Relaxed structures from a DFT study of interstitial H near the interface of Al2O3 on Al0.25Ga0.75N(0001)

They can include metastable forms and reference structures, such as a clean host or a free molecule. Learned potentials proposed many of the starting structures, and made any amorphous part.

A periodic cell (Al71Ga56H5N75O79, net moment 1 μB), relaxed in r2SCAN:
286
Lattice="11.4785 0 0 -0.4415 11.47 0 -0.3357 -0.4538 23.5157" pbc="T T T"
N 3.489 0.886 0.005
N 5.577 3.178 0.024
N 0.797 10.089 0.048
N 8.72 2.399 0.136
N 2.525 4.001 0.114
N 10.943 4.799 0.101
N 7.841 5.497 0.057
N 0.351 1.684 0.179
N 4.713 6.293 0.182
N 6.92 8.591 0.175
N 3.946 9.328 0.244
N 6.535 0.165 0.3
N 1.733 7.081 0.258
N 10.036 7.845 0.32
N 9.108 10.919 0.317
Al 5.173 1.458 0.711
Ga 2.176 2.179 0.707
Ga 10.47 3.01 0.732
Ga 7.35 3.72 0.673
Ga 4.321 4.469 0.744
Ga 2.561 10.622 0.743
Ga 1.213 5.257 0.788
Ga 9.568 6.001 0.803
Ga 6.536 6.763 0.771
Al 3.484 7.569 0.826
Ga 0.352 8.349 0.837
Al 5.666 9.835 0.841
Ga 10.95 11.34 0.784
Al 8.283 0.721 0.864
Ga 8.664 9.092 0.894
N 8.242 0.685 2.741
N 5.171 1.393 2.654
N 2.146 2.17 2.682
N 10.507 2.973 2.685
N 7.4 3.729 2.668
N 4.313 4.496 2.699
N 1.23 5.308 2.74
N 6.519 6.798 2.726
N 3.392 7.552 2.712
N 5.662 9.888 2.722
N 2.547 10.664 2.704
N 10.94 11.37 2.724
N 9.607 6.014 2.756
N 0.388 8.301 2.776
N 8.721 9.09 2.81
Al 6.508 0.176 3.309
Al 3.439 0.931 3.307
Ga 0.351 1.696 3.322
Ga 8.73 2.475 3.341
Ga 5.638 3.204 3.285
Ga 2.546 3.986 3.309
Ga 7.828 5.502 3.349
Ga 4.748 6.283 3.341
Ga 3.873 9.355 3.313
Ga 10.945 4.746 3.368
Al 1.678 7.045 3.362
Ga 10.065 7.806 3.374
Ga 6.948 8.578 3.397
Ga 0.795 10.112 3.364
Ga 9.159 10.892 3.382
N 6.537 0.16 5.202
N 3.405 0.894 5.228
N 5.65 3.233 5.236
N 0.292 1.716 5.276
N 8.778 2.474 5.304
N 2.546 3.995 5.256
N 10.927 4.702 5.331
N 7.811 5.543 5.304
N 4.795 6.313 5.301
N 1.662 7.038 5.263
N 10.033 7.836 5.327
N 6.988 8.559 5.35
N 3.851 9.371 5.258
N 0.808 10.12 5.304
N 9.172 10.836 5.337
Ga 5.213 1.438 5.809
Al 2.544 10.597 5.845
Ga 11.39 -0.084 5.948
Ga 8.285 0.676 5.919
Ga 2.073 2.216 5.861
Al 10.499 2.954 5.938
Ga 7.413 3.733 5.91
Ga 4.319 4.504 5.875
Ga 1.222 5.256 5.939
Ga 9.605 6.024 5.912
Al 6.529 6.804 5.902
Ga 3.429 7.579 5.906
Ga 0.344 8.328 5.93
Al 8.733 9.084 5.924
Ga 5.629 9.865 5.903
N 5.229 1.46 7.738
N 2.556 10.539 7.723
N 2.027 2.262 7.819
N 4.271 4.484 7.823
N 6.534 6.806 7.791
N 8.751 9.097 7.822
N -0.048 -0.052 7.914
N 8.287 0.699 7.883
N 10.497 2.898 7.853
N 7.439 3.699 7.868
N 1.254 5.226 7.919
N 9.618 6.01 7.856
N 3.437 7.618 7.863
N 0.345 8.319 7.884
N 5.576 9.876 7.86
Ga 3.415 0.922 8.177
Ga 5.627 3.219 8.433
Ga 4.758 6.292 8.403
Ga 6.958 8.619 8.436
Ga 6.493 0.196 8.495
Al 0.347 1.691 8.53
Al 8.749 2.445 8.46
Al 2.571 3.956 8.465
Ga 10.908 4.715 8.495
Ga 7.84 5.52 8.461
Ga 1.679 7.053 8.496
Ga 10.056 7.791 8.499
Al 3.844 9.379 8.471
Ga 0.826 10.1 8.534
Ga 9.201 10.883 8.495
H 3.304 0.813 9.977
N 8.777 2.463 10.349
N 4.768 6.266 10.324
N 5.596 3.24 10.383
N 2.646 3.959 10.39
N 7.808 5.529 10.413
N 10.051 7.753 10.449
N 6.929 8.698 10.374
N 3.832 9.411 10.386
N 9.22 10.882 10.446
N 6.446 0.207 10.471
N 0.316 1.688 10.5
N 10.874 4.694 10.47
N 1.691 7.027 10.473
N 0.856 10.038 10.517
Ga 7.404 3.71 10.92
Ga 1.231 5.203 10.881
N 3.342 0.858 11.041
Al 10.457 2.933 11.047
Al 4.383 4.55 10.979
Ga 6.501 6.859 10.953
Ga 3.496 7.574 10.979
Ga 8.742 9.106 10.999
Al 5.582 9.903 10.995
Ga 8.282 0.678 11.059
Ga 0.326 8.244 11.136
Ga -0.055 -0.183 11.192
Ga 5.164 1.519 11.161
Ga 2.039 2.275 11.191
Ga 9.536 6.002 11.17
Al 2.523 10.487 11.289
H 8.299 0.69 12.596
O 4.752 4.772 12.732
O 1.156 5.033 12.714
O 6.609 7.324 12.722
O 5.329 9.876 12.739
O 7.354 3.393 12.766
O 3.87 7.445 12.788
O 9.069 8.959 12.823
O 10.41 2.996 12.876
O 4.788 2.078 12.96
O 9.017 6.102 13.009
O 0.229 7.895 13.047
O -0.241 10.744 13.004
O 1.862 2.516 13.074
O 2.564 10.593 13.077
Al 8.165 7.639 13.556
Al 5.72 3.452 13.66
Al 0.489 3.635 13.711
Al 5.328 8.243 13.703
Al 8.775 2.855 13.755
Al 3.976 5.992 13.826
Al 0.837 6.404 13.789
Al 4.187 10.669 13.884
Al 3.328 2.239 14.043
Al 10.572 9.201 13.953
Al 1.143 11.145 14.237
O 8.683 1.283 14.626
O -0.353 5.346 14.6
O 2.392 6.181 14.675
O 5.543 0.367 14.841
Al 9.337 5.698 14.801
O 6.973 8.538 14.756
O 4.136 3.66 14.866
O 5.116 6.731 14.919
O 4.292 9.25 14.909
O 3.089 0.749 15.024
O 9.608 7.592 14.993
O 0.434 0.796 15.088
O 6.68 2.924 15.115
O 9.042 3.944 15.072
O 9.463 10.192 15.12
O 0.72 9.641 15.151
Al 10.158 0.445 15.273
Al 7.037 1.087 15.443
O 0.845 3.368 15.438
O 7.533 5.84 15.525
Al 7.993 9.538 15.849
Al 6.51 7.216 16.018
Al 7.507 4.14 16.205
Al 4.504 0.764 16.366
Al -0.124 4.742 16.356
Al 2.341 6.359 16.443
O 7.268 11.011 16.42
Al 0.545 1.931 16.567
Al 4.358 3.906 16.615
Al 4.032 9.018 16.595
O 10.297 1.285 16.794
O 9.744 5.691 16.829
O 2.505 8.105 16.756
Al 0.978 9.113 16.795
O 0.724 6.15 16.9
Al 9.645 7.474 16.914
O 6.145 1.343 17.047
O 7.983 8.164 16.987
O 3.821 2.298 17.131
O 5.31 7.92 17.234
O 5.939 4.451 17.256
O 3.264 5.141 17.323
O 10.796 8.78 17.316
O 3.943 10.665 17.303
O -0.221 3.411 17.574
O 8.485 3.707 17.688
Al 7.158 0.295 17.941
O 1.511 1.331 18.001
Al 9.605 2.389 17.969
O 1.566 9.815 18.372
Al 9.076 5.254 18.574
O 8.477 1.114 18.666
Al 3.263 2.242 18.81
O 9.72 7.117 18.877
Al 5.067 7.575 18.958
Al 10.265 9.207 18.989
Al 1.514 -0.078 19.106
Al 5.89 4.551 19.082
O 5.894 10.706 19.089
O 2.098 3.595 19.216
O 8.671 10.025 19.204
Al 4.079 10.577 19.217
O -0.638 10.922 19.185
Al 0.273 3.359 19.348
Al 2.916 5.226 19.254
O 4.642 5.92 19.34
O 3.743 8.733 19.254
O 1.683 6.567 19.367
O 3.397 0.534 19.47
O 10.553 2.057 19.496
O 4.782 3.191 19.531
O 10.638 4.843 19.516
Al 1.945 8.37 19.524
Al 9.839 0.389 19.565
O 7.529 5.133 19.585
Al -0.181 6.577 19.698
Al 7.1 9.602 19.718
O 6.503 8.005 19.802
O 0.119 8.432 19.955
O 1.577 -0.34 21.018
O 6.703 1.982 21.207
O 0.538 3.518 21.223
O 3.029 5.04 21.177
O 3.98 10.533 21.185
O 9.284 0.522 21.289
O 2.048 8.592 21.34
O 3.396 2.204 21.427
Al 5.219 2.844 21.415
O 5.79 4.67 21.409
Al 3.177 0.379 21.543
O 8.924 3.762 21.465
Al 7.587 5.046 21.516
O 10.82 6.294 21.462
O 7.219 9.678 21.489
O 8.016 6.842 21.602
O 4.819 7.563 21.585
O 10.008 9.195 21.605
Al 0.468 9.517 21.618
Al 10.582 4.467 21.699
Al 6.622 7.99 21.749
Al 8.324 2.033 21.756
Al 2.23 3.553 21.75
Al 4.465 5.813 21.828
Al 3.668 8.924 21.898
Al 9.623 7.459 22.01
Al 8.733 10.39 22.017
H 0.01 1.212 22.673
H 6.229 -0.305 22.789
H 1.36 6.648 22.754

A periodic cell (Al71Ga56H5N75O79, charge +1), relaxed in r2SCAN:
286
Lattice="11.4785 0 0 -0.4415 11.47 0 -0.3357 -0.4538 23.5157" pbc="T T T"
N 3.487 0.888 0.018
N 5.574 3.18 0.04
N 2.525 4.002 0.124
N 10.944 4.797 0.116
N 7.838 5.497 0.067
N 0.797 10.092 0.064
N 0.351 1.685 0.198
N 8.718 2.4 0.151
N 4.707 6.292 0.204
N 6.916 8.595 0.188
N 6.531 0.166 0.318
N 1.73 7.082 0.278
N 10.035 7.846 0.33
N 3.943 9.33 0.257
N 9.109 10.923 0.333
Al 5.17 1.46 0.725
Ga 2.176 2.181 0.721
Ga 10.469 3.008 0.746
Ga 7.345 3.721 0.684
Ga 4.319 4.466 0.764
Ga 1.214 5.256 0.802
Ga 9.565 6.002 0.809
Ga 6.535 6.765 0.779
Al 3.481 7.574 0.844
Ga 0.35 8.353 0.85
Ga 2.56 10.625 0.758
Ga 10.952 11.34 0.803
Al 8.278 0.722 0.879
Ga 8.661 9.094 0.9
Al 5.66 9.838 0.858
N 5.164 1.395 2.675
N 2.145 2.171 2.702
N 10.507 2.972 2.704
N 7.392 3.728 2.688
N 4.309 4.493 2.727
N 6.516 6.8 2.738
N 3.39 7.56 2.734
N 5.653 9.894 2.748
N 2.545 10.67 2.724
N 10.941 11.372 2.749
N 8.233 0.685 2.761
N 1.231 5.306 2.758
N 9.605 6.014 2.766
N 0.386 8.307 2.794
N 8.717 9.092 2.819
Al 6.497 0.184 3.334
Al 3.436 0.933 3.329
Ga 0.355 1.699 3.343
Ga 8.728 2.477 3.348
Ga 5.633 3.197 3.311
Ga 2.541 3.98 3.332
Ga 4.746 6.285 3.347
Ga 3.863 9.364 3.339
Ga 10.943 4.747 3.374
Ga 7.825 5.504 3.353
Al 1.675 7.046 3.37
Ga 10.061 7.807 3.377
Ga 6.944 8.581 3.402
Ga 0.799 10.115 3.388
Ga 9.156 10.893 3.386
N 6.517 0.178 5.24
N 3.399 0.898 5.258
N 0.302 1.721 5.309
N 8.778 2.477 5.315
N 5.642 3.22 5.276
N 2.539 3.983 5.292
N 10.923 4.705 5.341
N 7.806 5.546 5.313
N 4.791 6.316 5.311
N 1.659 7.036 5.274
N 10.028 7.838 5.333
N 3.835 9.386 5.298
N 0.816 10.125 5.34
N 9.166 10.84 5.346
N 6.982 8.565 5.359
Ga 11.382 -0.083 5.95
Ga 8.282 0.681 5.918
Ga 5.18 1.436 5.877
Ga 2.083 2.202 5.908
Al 10.498 2.958 5.941
Ga 7.414 3.736 5.909
Ga 4.317 4.51 5.878
Ga 1.216 5.257 5.941
Ga 9.602 6.025 5.912
Al 6.527 6.808 5.904
Ga 3.424 7.58 5.906
Ga 0.339 8.325 5.927
Al 8.728 9.086 5.924
Ga 5.627 9.868 5.908
Al 2.542 10.623 5.903
N 5.159 1.455 7.842
N 4.27 4.498 7.829
N 6.532 6.811 7.797
N 8.749 9.098 7.827
N 2.557 10.605 7.816
N -0.061 -0.052 7.919
N 8.28 0.706 7.887
N 2.042 2.242 7.907
N 10.498 2.901 7.861
N 7.441 3.701 7.871
N 1.252 5.224 7.929
N 9.618 6.009 7.859
N 3.428 7.624 7.868
N 0.343 8.312 7.883
N 5.575 9.881 7.868
Ga 3.372 0.946 8.371
Ga 5.633 3.246 8.425
Ga 4.759 6.303 8.404
Ga 6.958 8.622 8.436
Ga 6.5 0.197 8.488
Al 0.325 1.685 8.529
Al 8.748 2.449 8.459
Al 2.576 3.975 8.463
Ga 10.906 4.718 8.499
Ga 7.841 5.528 8.459
Ga 1.675 7.052 8.496
Ga 10.051 7.789 8.498
Al 3.848 9.373 8.46
Ga 0.795 10.088 8.525
Ga 9.189 10.881 8.494
H 4.186 0.123 10.203
N 4.771 6.286 10.328
N 3.443 0.809 10.429
N 8.787 2.46 10.35
N 5.627 3.307 10.37
N 2.675 3.955 10.388
N 7.818 5.547 10.413
N 10.049 7.749 10.448
N 6.931 8.707 10.375
N 3.836 9.427 10.376
N 9.209 10.882 10.447
N 6.439 0.217 10.47
N 0.335 1.663 10.496
N 10.883 4.687 10.478
N 1.696 7.021 10.477
N 0.812 10.015 10.501
Ga 7.436 3.737 10.92
Ga 1.237 5.197 10.887
Al 10.466 2.925 11.05
Al 4.399 4.58 10.991
Ga 6.508 6.871 10.959
Ga 3.496 7.585 10.975
Ga 8.743 9.101 11.005
Al 5.597 9.904 11.008
Ga 8.287 0.68 11.067
Ga 5.243 1.609 11.106
Ga 2.052 2.278 11.1
Ga 0.314 8.22 11.145
Ga -0.078 -0.202 11.201
Ga 9.542 6.005 11.179
Al 2.466 10.475 11.187
H 8.275 0.671 12.601
O 7.33 3.352 12.746
O 4.749 4.774 12.749
O 1.189 4.984 12.715
O 6.603 7.346 12.724
O 5.328 9.915 12.741
O 3.877 7.488 12.776
O 9.074 8.95 12.823
O 4.728 2.045 12.861
O 10.409 2.967 12.87
O 2.577 10.766 12.93
O 1.88 2.413 12.986
O 9.007 6.095 13.008
O 0.24 7.861 13.044
O -0.241 10.719 12.995
Al 8.163 7.636 13.563
Al 5.695 3.412 13.653
Al 0.49 3.593 13.691
Al 5.332 8.295 13.71
Al 8.756 2.843 13.756
Al 3.996 6.042 13.804
Al 0.849 6.367 13.789
Al 4.164 10.736 13.86
Al 3.311 2.181 14.021
Al 10.573 9.173 13.967
Al 1.129 11.151 14.211
O 8.689 1.27 14.617
O -0.351 5.308 14.572
O 2.417 6.171 14.651
O 5.547 0.414 14.821
O 4.152 3.555 14.849
Al 9.344 5.692 14.802
O 6.974 8.56 14.756
O 5.113 6.775 14.917
O 4.252 9.304 14.881
O 3.102 0.683 14.994
O 9.626 7.591 14.979
O 0.437 0.8 15.066
O 6.696 2.916 15.09
O 9.034 3.942 15.055
O 0.745 9.636 15.123
O 9.475 10.188 15.121
Al 10.164 0.442 15.269
Al 7.051 1.086 15.448
O 0.894 3.345 15.404
O 7.531 5.848 15.512
Al 8.003 9.545 15.856
Al 6.52 7.23 16.019
Al 7.505 4.141 16.191
Al -0.102 4.741 16.336
Al 4.522 0.761 16.374
Al 2.365 6.363 16.423
O 7.268 11.014 16.42
Al 0.558 1.928 16.564
Al 4.352 3.876 16.599
Al 4.039 9.035 16.575
O 2.524 8.108 16.735
O 10.307 1.29 16.782
O 9.757 5.685 16.801
O 0.734 6.173 16.832
Al 0.992 9.108 16.78
Al 9.663 7.468 16.912
O 6.158 1.349 17.047
O 7.997 8.157 16.974
O 3.815 2.275 17.128
O 5.934 4.434 17.231
O 5.319 7.945 17.226
O 3.262 5.122 17.292
O 10.806 8.786 17.301
O 3.959 10.669 17.305
O -0.195 3.414 17.549
O 8.493 3.709 17.67
Al 7.164 0.296 17.948
O 1.518 1.321 17.991
Al 9.611 2.39 17.96
O 1.568 9.808 18.364
Al 9.08 5.252 18.562
O 8.488 1.116 18.661
Al 3.268 2.237 18.815
O 9.725 7.108 18.852
Al 5.068 7.582 18.951
Al 10.276 9.219 18.975
Al 1.523 -0.083 19.104
Al 5.889 4.55 19.061
O 5.9 10.711 19.099
O 2.104 3.594 19.209
O 8.677 10.023 19.203
Al 4.085 10.574 19.229
O -0.633 10.929 19.182
Al 0.279 3.369 19.342
Al 2.921 5.225 19.25
O 4.644 5.92 19.306
O 1.678 6.564 19.346
O 3.742 8.733 19.26
O 3.399 0.53 19.474
O 10.562 2.066 19.482
O 4.786 3.191 19.524
O 10.645 4.845 19.492
Al 1.943 8.367 19.526
Al 9.847 0.397 19.571
O 7.527 5.128 19.575
Al -0.187 6.577 19.699
Al 7.107 9.605 19.729
O 6.497 8.011 19.808
O 0.113 8.43 19.952
O 1.579 -0.345 21.021
O 6.704 1.988 21.217
O 0.541 3.529 21.222
O 3.033 5.043 21.176
O 3.978 10.529 21.196
O 9.29 0.527 21.294
O 2.042 8.584 21.346
O 3.398 2.206 21.429
Al 5.219 2.849 21.416
O 5.786 4.676 21.416
O 8.926 3.765 21.471
Al 7.584 5.047 21.513
O 10.809 6.288 21.46
O 7.228 9.677 21.499
Al 3.176 0.379 21.552
O 8.012 6.842 21.607
O 4.816 7.558 21.596
O 10.014 9.197 21.621
Al 0.467 9.517 21.629
Al 10.584 4.464 21.716
Al 8.323 2.036 21.768
Al 2.232 3.557 21.758
Al 6.618 7.992 21.756
Al 4.461 5.812 21.851
Al 3.663 8.92 21.907
Al 9.621 7.46 22.018
Al 8.74 10.395 22.03
H 0.01 1.208 22.692
H 6.224 -0.305 22.807
H 1.36 6.65 22.773

A periodic cell (Al71Ga56H5N75O79, charge +1), relaxed in r2SCAN:
286
Lattice="11.4785 0 0 -0.4415 11.47 0 -0.3357 -0.4538 23.5157" pbc="T T T"
N 3.476 0.891 0.013
N 5.563 3.182 0.039
N 2.514 4.004 0.119
N 10.932 4.799 0.113
N 7.827 5.5 0.065
N 0.785 10.096 0.06
N 0.338 1.688 0.197
N 8.706 2.404 0.151
N 4.696 6.295 0.201
N 6.904 8.599 0.185
N 6.52 0.169 0.318
N 1.718 7.085 0.274
N 10.023 7.85 0.327
N 3.932 9.334 0.252
N 9.097 10.928 0.331
Al 5.158 1.463 0.723
Ga 2.165 2.183 0.717
Ga 10.457 3.011 0.747
Ga 7.332 3.724 0.684
Ga 4.306 4.468 0.762
Ga 1.204 5.258 0.799
Ga 9.554 6.005 0.805
Ga 6.523 6.768 0.775
Al 3.469 7.578 0.839
Ga 0.338 8.357 0.846
Ga 2.549 10.628 0.753
Ga 10.94 11.343 0.804
Al 8.266 0.725 0.88
Ga 8.65 9.098 0.898
Al 5.649 9.842 0.858
N 5.152 1.395 2.674
N 2.132 2.171 2.696
N 10.494 2.972 2.706
N 7.379 3.728 2.69
N 4.296 4.492 2.725
N 6.503 6.801 2.734
N 3.378 7.561 2.729
N 5.641 9.896 2.749
N 2.531 10.671 2.718
N 8.22 0.686 2.764
N 1.219 5.306 2.755
N 9.592 6.016 2.763
N 0.374 8.309 2.79
N 8.705 9.095 2.818
N 10.928 11.374 2.751
Al 6.482 0.187 3.338
Al 3.422 0.934 3.327
Ga 0.346 1.701 3.346
Ga 5.618 3.197 3.312
Ga 2.528 3.978 3.334
Ga 4.732 6.285 3.343
Ga 3.847 9.366 3.337
Ga 8.715 2.478 3.352
Ga 10.931 4.749 3.372
Ga 7.812 5.504 3.351
Al 1.662 7.046 3.366
Ga 10.05 7.808 3.373
Ga 6.932 8.58 3.398
Ga 0.789 10.116 3.387
Ga 9.143 10.895 3.389
N 6.503 0.179 5.25
N 3.384 0.897 5.249
N 0.293 1.723 5.312
N 8.764 2.474 5.326
N 5.626 3.216 5.279
N 2.524 3.977 5.292
N 10.909 4.705 5.339
N 7.792 5.543 5.312
N 4.776 6.315 5.306
N 1.645 7.035 5.268
N 10.015 7.837 5.33
N 3.818 9.386 5.294
N 0.806 10.126 5.339
N 6.97 8.56 5.356
N 9.151 10.84 5.355
Ga 11.375 -0.081 5.947
Ga 8.266 0.68 5.922
Ga 5.15 1.434 5.886
Ga 2.079 2.193 5.934
Al 10.489 2.959 5.94
Ga 7.394 3.737 5.909
Ga 4.299 4.509 5.879
Ga 1.204 5.254 5.939
Ga 9.588 6.024 5.91
Al 6.51 6.804 5.901
Ga 3.409 7.578 5.902
Ga 0.328 8.325 5.924
Al 8.715 9.08 5.919
Ga 5.61 9.86 5.897
Al 2.531 10.631 5.913
N 5.133 1.449 7.846
N 4.252 4.495 7.825
N 6.516 6.806 7.794
N 8.736 9.089 7.825
N 2.548 10.606 7.818
N -0.071 -0.052 7.918
N 8.266 0.702 7.927
N 2.038 2.227 7.919
N 10.483 2.904 7.862
N 7.422 3.701 7.876
N 1.235 5.223 7.922
N 9.6 6.008 7.858
N 3.414 7.617 7.859
N 0.33 8.313 7.879
N 5.561 9.866 7.856
Al 8.739 2.469 8.436
Ga 5.606 3.24 8.428
Ga 4.739 6.297 8.406
Ga 6.942 8.611 8.432
Ga 6.445 0.179 8.452
Ga 3.368 0.92 8.501
Al 0.318 1.689 8.537
Al 2.556 3.969 8.471
Ga 10.895 4.725 8.498
Ga 7.824 5.529 8.462
Ga 1.662 7.05 8.495
Ga 10.047 7.782 8.498
Al 3.828 9.368 8.456
Ga 0.794 10.087 8.525
Ga 9.201 10.857 8.464
N 4.751 6.277 10.329
N 8.763 2.456 10.373
N 5.587 3.269 10.369
N 2.64 3.978 10.385
N 7.799 5.535 10.418
N 10.045 7.754 10.447
N 6.918 8.701 10.37
N 3.827 9.408 10.353
N 6.425 0.2 10.466
N 3.348 0.885 10.476
N 0.288 1.679 10.494
N 10.857 4.693 10.474
N 1.675 7.028 10.47
N 0.825 10.042 10.493
N 9.2 10.876 10.467
Ga 8.245 0.658 10.711
Ga 7.373 3.73 10.917
Ga 1.222 5.201 10.882
Ga 5.084 1.529 11.028
Al 4.366 4.564 10.986
Ga 6.482 6.862 10.961
Ga 3.472 7.59 10.969
Ga 8.727 9.076 11.004
Al 5.551 9.881 10.979
Ga 2.072 2.232 11.067
Al 10.466 2.936 11.057
Ga 0.324 8.252 11.141
Al 2.53 10.591 11.103
Ga -0.053 -0.177 11.192
Ga 9.528 6.007 11.182
O 7.333 3.316 12.73
O 4.748 4.762 12.746
O 1.168 5.001 12.711
O 6.585 7.357 12.72
O 5.294 9.922 12.719
H 7.133 11.032 12.73
O 4.724 2.019 12.844
O 3.865 7.483 12.769
O 9.062 8.94 12.817
H 8.259 -0.169 12.882
O 10.402 2.993 12.872
O 2.555 10.767 12.893
O 1.864 2.432 12.986
O 8.986 6.093 13.014
O 0.227 7.873 13.037
O -0.276 10.733 12.989
Al 5.686 3.377 13.631
Al 8.142 7.636 13.564
Al 0.513 3.589 13.674
Al 5.303 8.306 13.701
Al 8.761 2.901 13.762
Al 3.993 6.039 13.795
Al 0.844 6.38 13.782
Al 4.121 10.761 13.849
Al 3.308 2.166 13.987
Al 10.566 9.17 13.958
Al 1.13 11.138 14.177
O 8.696 1.254 14.463
O -0.359 5.347 14.584
O 2.413 6.167 14.647
O 6.96 8.578 14.748
O 5.571 0.404 14.798
O 4.161 3.523 14.841
Al 9.342 5.716 14.813
O 5.101 6.787 14.911
O 4.23 9.319 14.866
O 3.135 0.654 14.96
O 9.605 7.61 14.98
O 0.457 0.799 15.057
O 6.727 2.917 15.069
O 9.041 3.962 15.078
O 0.733 9.633 15.107
O 9.47 10.204 15.094
Al 10.174 0.46 15.205
Al 7.067 1.091 15.413
O 0.875 3.361 15.398
O 7.521 5.863 15.515
Al 8.006 9.558 15.84
Al 6.506 7.248 16.011
Al 7.494 4.154 16.194
Al -0.11 4.753 16.331
Al 4.535 0.763 16.353
Al 2.358 6.364 16.418
O 7.296 11.048 16.388
Al 0.542 1.941 16.545
Al 4.34 3.868 16.588
Al 4.025 9.042 16.561
O 10.263 1.345 16.703
O 2.513 8.112 16.725
O 9.747 5.706 16.808
Al 0.981 9.114 16.769
O 0.733 6.172 16.851
Al 9.645 7.485 16.918
O 6.165 1.359 17.018
O 7.983 8.182 16.971
O 3.81 2.265 17.12
O 5.923 4.428 17.22
O 5.307 7.957 17.218
O 3.257 5.118 17.282
O 10.793 8.799 17.295
O 3.959 10.676 17.293
O -0.207 3.424 17.545
O 8.482 3.722 17.673
Al 7.166 0.307 17.925
Al 9.605 2.402 17.942
O 1.495 1.323 17.971
O 1.559 9.814 18.352
O 8.49 1.121 18.642
Al 9.07 5.263 18.563
Al 3.262 2.241 18.806
O 9.714 7.126 18.857
Al 5.058 7.591 18.943
Al 10.265 9.225 18.974
Al 1.512 -0.076 19.089
Al 5.878 4.555 19.051
O 5.897 10.724 19.078
O 2.096 3.596 19.201
Al 2.912 5.228 19.243
O 8.667 10.032 19.204
Al 4.079 10.583 19.216
O -0.645 10.937 19.17
Al 0.27 3.376 19.333
O 4.635 5.926 19.295
O 1.673 6.571 19.348
O 3.733 8.743 19.253
O 3.385 0.534 19.461
O 10.556 2.069 19.465
O 4.778 3.195 19.516
O 10.634 4.855 19.49
Al 1.935 8.377 19.521
Al 9.838 0.405 19.567
O 7.514 5.139 19.571
Al -0.193 6.586 19.696
Al 7.095 9.617 19.724
O 6.485 8.023 19.802
O 0.107 8.44 19.948
O 1.568 -0.339 21.012
O 6.695 1.994 21.213
O 0.53 3.534 21.214
O 3.025 5.045 21.169
O 3.972 10.538 21.187
O 9.28 0.536 21.291
O 2.035 8.594 21.341
O 3.39 2.21 21.423
Al 5.209 2.854 21.411
O 5.774 4.68 21.413
Al 3.165 0.383 21.546
O 8.915 3.771 21.466
Al 7.571 5.052 21.509
O 10.8 6.295 21.457
O 7.215 9.687 21.496
O 8 6.849 21.604
O 4.806 7.562 21.591
O 10.002 9.204 21.616
Al 0.458 9.524 21.624
Al 10.574 4.47 21.712
Al 8.312 2.043 21.769
Al 2.222 3.56 21.752
Al 4.45 5.816 21.849
Al 6.607 7.999 21.752
Al 3.656 8.928 21.902
Al 9.61 7.466 22.014
Al 8.729 10.402 22.027
H -0.005 1.21 22.691
H 6.214 -0.303 22.808
H 1.347 6.653 22.769
